Relaxed structures: Fm-3m BaF2(110) on I4/mcm Ba3SiO5(112)

3 cells of BaF2(110) on 1 of Ba3SiO5(112), with [1-1-2] along [11-1]; the film is strained by +0.9% and −3.8% in the plane and +1.4% along its normal. The learned potential PET-MAD placed the film on the substrate, for up to three pairs of terminations. DFT then relaxed up to 6 Å on each side of the interface, with the rest of the substrate held and the rest of the film rigid, and the same atoms of each slab alone.

The interface (57 Ba, 54 F, 50 O and 10 Si atoms), relaxed in r2SCAN+rVV10:
171
Lattice="7.6082 0 0 0 10.2555 0 0 0 51.2" pbc="T T F"
Ba 6.885 0.659 6.675
Ba 4.019 5.112 6.832
O 4.858 2.615 6.871
Ba 0.96 7.552 7.814
O 6.074 8.958 7.78
O 6.083 6.344 7.929
O 3.689 7.572 7.948
O 1.148 0.052 8.134
O 1.861 5.057 8.09
Si 5.267 7.684 8.381
Si 5.233 2.584 8.45
O 6.857 2.461 8.635
Ba 1.876 2.54 8.717
O 4.534 1.314 9.209
O 4.634 3.926 9.178
O 5.251 7.791 10.025
Ba 3.133 9.604 10.07
Ba 6.911 5.059 10.216
Ba 3.138 5.839 10.287
Ba 6.909 10.253 10.293
O 0.89 7.673 10.456
O 1.75 1.252 11.413
O 1.756 3.869 11.409
Ba 4.349 2.553 11.638
O 7.036 2.576 11.823
O 4.848 0 12.105
Si 1.044 2.564 12.105
O 4.848 5.128 12.105
Si 1.044 7.692 12.105
O 2.656 7.692 12.412
Ba 5.32 7.692 12.622
O 0.318 6.378 12.768
O 0.318 9.005 12.768
O 1.203 2.564 13.738
Ba 2.772 0 13.999
Ba 6.576 0.7 13.999
Ba 6.576 4.428 13.999
Ba 2.772 5.128 13.999
O 4.342 2.564 14.259
O 5.227 6.378 15.23
O 5.227 9.005 15.23
Ba 0.225 7.692 15.376
O 2.888 7.692 15.585
O 0.696 0 15.893
Si 4.5 2.564 15.893
O 0.696 5.128 15.893
Si 4.5 7.692 15.893
O 6.112 2.564 16.2
Ba 1.168 2.564 16.41
O 3.773 1.25 16.556
O 3.773 3.877 16.556
O 4.659 7.692 17.526
Ba 6.228 0 17.787
Ba 6.228 5.128 17.787
Ba 2.424 5.827 17.787
Ba 2.424 9.556 17.787
O 0.19 7.692 18.047
O 1.075 1.25 19.018
O 1.075 3.877 19.018
Ba 3.681 2.564 19.164
O 6.344 2.564 19.374
O 4.19 0.042 19.628
Si 0.345 2.565 19.69
O 4.19 5.097 19.684
Si 0.369 7.7 19.687
O 1.978 7.723 19.982
Ba 4.662 7.71 20.118
O 7.286 6.385 20.393
O 7.244 9.004 20.363
O 0.49 2.572 21.333
Ba 2.049 0.07 21.453
Ba 5.909 4.393 21.508
Ba 5.847 0.666 21.704
Ba 2.112 5.127 21.663
O 3.669 2.514 21.804
O 4.272 9.026 22.448
O 4.559 6.403 22.569
Ba 7.214 7.642 22.965
O 2.236 7.532 23.293
Si 3.864 7.699 23.288
Si 3.682 2.637 23.439
O 0.123 10.092 23.543
O 5.264 2.73 23.865
O 2.895 3.974 23.946
O 7.413 5.187 23.928
O 2.929 1.383 24.151
Ba 0.315 2.523 24.204
O 4.452 7.835 24.81
Ba 5.078 5.236 24.934
Ba 2.101 9.476 25.023
Ba 1.152 5.554 26.562
F 6.229 1.345 26.73
F 1.166 2.937 26.692
Ba 3.74 2.206 26.81
Ba 5.989 8.983 26.756
F 6.287 6.373 26.942
F 0.933 8.148 26.861
F 3.6 4.766 27.038
F 3.62 9.932 27.076
Ba 7.473 2.155 28.945
F 7.514 4.755 28.928
F 2.394 1.383 28.989
F 4.95 2.976 29.016
F 2.372 6.404 29.01
F 4.879 8.206 29.027
F 7.388 9.797 28.989
Ba 4.945 5.604 29.106
Ba 2.3 8.975 29.108
F 6.188 1.367 31.215
Ba 3.646 2.159 31.229
F 1.105 2.947 31.221
Ba 1.108 5.554 31.206
Ba 6.164 9.018 31.237
F 3.618 9.803 31.249
F 3.648 4.767 31.257
F 6.198 6.397 31.268
F 1.073 8.178 31.278
F 2.374 1.344 33.455
Ba 7.443 2.159 33.455
F 4.905 2.971 33.455
F 7.446 4.763 33.455
Ba 4.907 5.577 33.455
F 2.369 6.39 33.455
F 4.91 8.181 33.455
Ba 2.371 8.996 33.455
F 7.441 9.808 33.455
F 6.178 1.344 35.661
Ba 3.639 2.159 35.662
F 1.101 2.971 35.661
F 3.642 4.763 35.661
Ba 1.103 5.577 35.662
F 6.173 6.39 35.661
F 1.106 8.181 35.661
Ba 6.175 8.996 35.662
F 3.637 9.808 35.661
F 2.374 1.344 37.868
Ba 7.443 2.159 37.868
F 4.905 2.971 37.867
F 7.446 4.763 37.868
Ba 4.907 5.577 37.868
F 2.369 6.39 37.867
F 4.91 8.181 37.868
Ba 2.371 8.996 37.868
F 7.441 9.808 37.867
F 6.185 1.356 40.094
Ba 3.639 2.16 40.064
F 1.099 2.962 40.094
F 3.649 4.774 40.094
Ba 1.103 5.579 40.064
F 6.172 6.381 40.094
F 1.113 8.193 40.094
Ba 6.175 8.997 40.064
F 3.636 9.799 40.094
F 2.388 1.354 42.285
F 4.895 2.964 42.282
F 7.46 4.773 42.285
F 2.359 6.382 42.282
F 4.925 8.191 42.285
F 7.431 9.801 42.282
Ba 7.443 2.161 42.36
Ba 4.907 5.579 42.36
Ba 2.371 8.998 42.36
Ba 3.642 2.162 44.377
Ba 1.105 5.58 44.377
Ba 6.178 8.999 44.377
F 6.087 1.309 44.465
F 1.202 3.016 44.461
F 3.551 4.728 44.465
F 6.274 6.434 44.461
F 1.014 8.146 44.465
F 3.738 9.853 44.461

The strained slab of Fm-3m BaF2(110) alone (27 Ba and 54 F atoms), relaxed in r2SCAN+rVV10:
81
Lattice="7.6082 0 0 0 10.2555 0 0 0 30.72" pbc="T T F"
F 6.086 1.295 6.562
Ba 3.642 2.147 6.644
F 1.201 3.003 6.553
F 3.55 4.712 6.562
Ba 1.109 5.568 6.644
F 6.275 6.422 6.553
F 1.013 8.13 6.564
Ba 6.18 8.986 6.645
F 3.737 9.838 6.555
F 2.391 1.348 8.74
Ba 7.445 2.152 8.661
F 4.896 2.958 8.741
F 7.464 4.767 8.739
Ba 4.91 5.569 8.659
F 2.361 6.377 8.741
F 4.929 8.184 8.74
Ba 2.375 8.988 8.665
F 7.432 9.796 8.742
F 6.188 1.353 10.93
F 1.099 2.957 10.932
F 3.651 4.77 10.93
F 6.172 6.376 10.932
F 1.116 8.189 10.931
F 3.636 9.793 10.93
Ba 3.64 2.154 10.96
Ba 1.104 5.571 10.96
Ba 6.177 8.99 10.961
F 2.375 1.341 13.158
Ba 7.444 2.155 13.158
F 4.906 2.968 13.157
F 7.447 4.759 13.158
Ba 4.908 5.573 13.158
F 2.37 6.386 13.157
F 4.911 8.178 13.158
Ba 2.372 8.992 13.158
F 7.442 9.805 13.157
F 6.179 1.341 15.364
Ba 3.64 2.155 15.364
F 1.102 2.968 15.363
F 3.643 4.759 15.364
Ba 1.104 5.573 15.364
F 6.174 6.386 15.363
F 1.107 8.178 15.364
Ba 6.176 8.992 15.364
F 3.638 9.805 15.363
F 2.375 1.341 17.57
Ba 7.444 2.155 17.57
F 4.906 2.968 17.57
F 7.447 4.759 17.57
Ba 4.908 5.573 17.57
F 2.37 6.386 17.57
F 4.911 8.178 17.57
Ba 2.372 8.992 17.57
F 7.442 9.805 17.57
F 6.185 1.352 19.797
Ba 3.639 2.157 19.766
F 1.1 2.959 19.796
F 3.649 4.771 19.797
Ba 1.103 5.575 19.766
F 6.172 6.377 19.796
F 1.113 8.189 19.797
Ba 6.176 8.994 19.766
F 3.636 9.796 19.796
F 2.389 1.351 21.987
F 4.896 2.96 21.985
F 7.461 4.769 21.987
F 2.359 6.378 21.985
F 4.925 8.188 21.987
F 7.432 9.797 21.985
Ba 7.444 2.157 22.062
Ba 4.908 5.576 22.062
Ba 2.372 8.994 22.062
Ba 3.642 2.158 24.079
Ba 1.106 5.577 24.079
Ba 6.178 8.995 24.079
F 6.087 1.306 24.167
F 1.203 3.012 24.163
F 3.551 4.724 24.167
F 6.275 6.431 24.163
F 1.015 8.143 24.167
F 3.739 9.849 24.163
